Relaxed surfaces of GeBr2Sr3 (C2/m)

Miller indices refer to the conventional cell with roughly a = 7.9 Å, b = 13.8 Å, c = 8.0 Å, beta = 109.4°. A slab's termination, or an adsorbate's site, needn't be the most stable one. Unless it was free, the lattice is the bulk crystal's, which may come from another functional.

A (001) slab (16 Br, 8 Ge and 24 Sr atoms), relaxed in r2SCAN:
48
Lattice="8.0227 0 0 0 13.8714 0 0 0 30.293" pbc="T T F"
Br 1.067 4.844 7.948
Br 1.067 9.028 7.948
Br 1.631 0 8.024
Sr 2.411 2.573 9.65
Sr 2.694 6.936 9.675
Sr 2.411 11.298 9.65
Sr 7.093 0 9.861
Sr 6.73 4.512 9.896
Sr 6.73 9.359 9.896
Ge 4.017 4.631 11.293
Ge 4.017 9.241 11.293
Br 4.05 0 11.446
Ge 0.014 2.325 11.529
Ge 0.014 11.546 11.529
Br 0.032 6.936 11.637
Sr 5.399 2.476 13.003
Sr 5.107 6.936 12.985
Sr 5.399 11.396 13.003
Sr 1.22 0 13.101
Sr 1.525 4.429 13.108
Sr 1.525 9.442 13.108
Br 2.783 2.142 15.138
Br 2.669 6.936 15.088
Br 2.783 11.729 15.138
Br 6.722 0 15.205
Br 6.608 4.794 15.155
Br 6.608 9.078 15.155
Sr 7.866 2.507 17.185
Sr 0.148 6.936 17.192
Sr 7.866 11.365 17.185
Sr 4.284 0 17.308
Sr 3.992 4.46 17.29
Sr 3.992 9.412 17.29
Br 1.336 0 18.656
Ge 1.354 4.61 18.764
Br 5.341 6.936 18.847
Ge 1.354 9.261 18.764
Ge 5.374 2.305 19
Ge 5.374 11.566 19
Sr 2.661 2.424 20.397
Sr 2.298 6.936 20.432
Sr 2.661 11.448 20.397
Sr 6.697 0 20.618
Sr 6.98 4.363 20.643
Sr 6.98 9.509 20.643
Br 0.301 2.092 22.345
Br 7.76 6.936 22.269
Br 0.301 11.779 22.345

A (001) slab (8 Br, 4 Ge and 12 Sr atoms), relaxed in r2SCAN with the first 9 atoms held:
24
Lattice="8.0122 0 0 -3.9956 6.9448 0 0 0 28.2169" pbc="T T F"
Br 3.185 1.265 13.07
Br -0.492 3.392 13.07
Br 3.355 5.801 13.07
Sr 5.812 1.179 15.147
Sr -1.876 5.626 15.147
Sr 2.121 3.667 15.171
Br 0.685 1.184 16.794
Ge 4.706 3.493 16.794
Ge 0.68 5.821 16.794
Sr 3.384 1.093 7.775
Sr -0.74 3.479 7.775
Sr 3.394 5.868 7.789
Ge 6.007 1.173 9.317
Ge -1.979 5.792 9.317
Br 2.027 3.505 9.72
Sr 0.563 0.974 11.043
Sr 4.935 3.488 11.081
Sr 0.562 6.017 11.081
Sr 3.547 1.185 18.777
Sr -0.742 3.665 18.777
Sr 3.27 5.654 18.765
Br 6.202 1.184 20.264
Br 1.942 3.358 20.26
Br -2.067 5.966 20.264

A (10-1) slab (16 Br, 8 Ge and 24 Sr atoms), relaxed in r2SCAN:
48
Lattice="9.1864 0 0 0 13.8714 0 0 0 25.5743" pbc="T T F"
Sr 1.933 0 7.786
Br 4.865 6.936 7.842
Sr 7.209 0 7.884
Ge 9.16 2.35 7.866
Br 9.024 6.936 7.914
Ge 9.16 11.521 7.866
Br 4.661 2.216 8.038
Sr 7.071 4.398 7.96
Sr 7.071 9.474 7.96
Br 4.661 11.656 8.038
Sr 2.179 4.398 8.151
Sr 2.179 9.473 8.151
Sr 0.193 2.45 10.912
Sr 0.193 11.421 10.912
Br 2.366 0 11.128
Sr 4.34 6.936 11.095
Br 6.967 0 11.177
Ge 2.356 4.615 11.163
Br 6.939 4.807 11.168
Sr 0.37 6.936 11.183
Br 6.939 9.064 11.168
Ge 2.356 9.257 11.163
Sr 4.535 2.478 11.369
Sr 4.535 11.393 11.369
Sr 2.512 4.457 14.205
Sr 2.512 9.414 14.205
Sr 6.677 0 14.391
Br 0.109 2.128 14.406
Ge 4.691 2.321 14.412
Br 0.08 6.936 14.397
Br 4.681 6.936 14.446
Ge 4.691 11.551 14.412
Br 0.109 11.743 14.406
Sr 2.707 0 14.479
Sr 6.854 4.485 14.662
Sr 6.854 9.386 14.662
Sr 4.868 2.537 17.424
Sr 4.868 11.334 17.424
Br 2.387 4.72 17.537
Br 2.387 9.151 17.537
Sr 9.163 2.538 17.614
Sr 9.163 11.334 17.614
Br 2.182 0 17.733
Br 7.21 0 17.66
Ge 7.074 4.586 17.709
Sr 9.025 6.936 17.69
Ge 7.074 9.286 17.709
Sr 5.114 6.936 17.788

A (131) slab (16 Br, 8 Ge and 24 Sr atoms), relaxed in r2SCAN:
48
Lattice="10.2678 0 0 3.9791 12.3845 0 0 0 25.6168" pbc="T T F"
Sr 10.073 3.829 7.806
Br 4.614 8.866 7.821
Sr 5.394 1.669 7.942
Ge 2.609 2.595 7.876
Sr 3.303 5.569 7.916
Ge 10.789 6.795 7.884
Br 8.814 10.916 7.937
Br 8.508 0.451 8.043
Br 6.741 4.528 8.043
Sr 11.728 9.563 7.971
Sr 7.89 7.657 8.168
Sr 5.55 12.133 8.173
Sr 2.493 2.409 10.926
Sr 10.532 6.776 10.941
Br 5.761 1.514 11.096
Sr 4.81 8.913 11.128
Br 9.717 3.616 11.154
Ge 7.623 7.755 11.183
Br 11.73 9.811 11.193
Sr 8.365 10.717 11.207
Ge 5.55 11.881 11.188
Br 3.427 5.715 11.33
Sr 8.934 0.436 11.385
Sr 6.646 4.867 11.388
Sr 7.601 7.517 14.229
Sr 5.313 11.948 14.232
Br 10.82 6.669 14.287
Ge 8.697 0.504 14.429
Sr 5.882 1.668 14.41
Br 2.517 2.573 14.423
Ge 6.624 4.629 14.434
Sr 9.437 3.472 14.488
Br 4.53 8.768 14.463
Br 8.486 10.87 14.521
Sr 3.715 5.608 14.676
Sr 11.754 9.975 14.691
Sr 8.697 0.251 17.444
Sr 6.357 4.728 17.449
Sr 2.519 2.821 17.646
Br 7.506 7.857 17.574
Br 5.739 11.934 17.573
Br 5.433 1.468 17.68
Ge 3.457 5.59 17.733
Sr 10.943 6.815 17.701
Ge 11.638 9.789 17.74
Sr 8.853 10.715 17.675
Br 9.633 3.518 17.795
Sr 4.174 8.555 17.811

A (021) slab (24 Br, 12 Ge and 36 Sr atoms), relaxed in r2SCAN:
72
Lattice="10.2678 0 0 -2.1382 15.9022 0 0 0 30.6258" pbc="T T F"
Br 4.663 0.912 7.736
Sr 1.67 1.79 8.416
Sr 0.275 9.72 8.506
Br 7.417 10.646 8.835
Br 8.572 2.765 8.876
Sr 5.429 3.55 9.017
Sr 4.358 11.595 9.076
Ge 1.525 12.305 9.286
Ge 2.625 4.438 9.434
Sr -0.23 5.386 9.919
Sr -1.33 13.364 9.879
Br 5.595 14.085 10.347
Sr 2.261 15.097 10.321
Br 6.632 6.146 10.382
Sr 3.311 7.037 10.724
Ge 1.56 0.181 10.999
Ge 0.465 8.157 11.06
Sr 8.921 0.968 11.593
Sr 7.804 8.868 11.646
Br 5.743 2.071 11.839
Br 4.671 10.057 11.833
Sr 1.442 10.904 12.042
Sr 2.524 2.914 12.072
Br -0.505 3.967 12.836
Br -1.593 11.919 12.776
Sr 6.638 5.009 13.499
Sr 5.574 13.003 13.483
Br 2.35 13.775 13.739
Br 3.405 5.881 13.816
Sr -0.79 14.937 13.839
Sr 0.25 6.973 13.912
Ge 6.581 15.71 14.448
Ge 7.619 7.738 14.475
Sr 5.888 0.86 14.898
Sr 4.808 8.814 14.947
Br 2.524 1.673 15.313
Br 1.455 9.624 15.313
Sr 9.428 2.486 15.728
Sr 8.37 10.434 15.679
Ge 6.597 3.538 16.178
Ge 5.559 11.51 16.15
Sr 2.66 12.275 16.714
Sr 3.7 4.311 16.787
Br -0.495 13.367 16.81
Br 0.56 5.473 16.887
Sr 7.604 6.245 17.143
Sr 6.54 14.239 17.127
Br 4.504 7.328 17.85
Br 3.415 15.28 17.79
Sr 2.524 0.432 18.554
Sr 1.468 8.344 18.584
Br 9.573 1.275 18.787
Br 8.507 9.191 18.793
Sr 6.395 2.378 19.033
Sr 5.374 10.379 18.98
Ge 3.488 3.165 19.627
Ge 2.445 11.09 19.565
Sr -0.401 12.211 19.902
Br 6.546 13.102 20.243
Sr 0.649 4.151 20.305
Br 7.582 5.163 20.279
Sr 4.24 5.884 20.747
Sr 3.14 13.862 20.707
Ge 0.286 14.81 21.192
Ge 1.385 6.943 21.34
Sr 8.82 7.653 21.55
Sr 7.749 15.698 21.609
Br 6.744 0.581 21.75
Br 5.761 8.602 21.791
Sr 2.635 9.527 22.12
Sr 3.379 1.555 22.21
Br 0.385 2.433 22.89
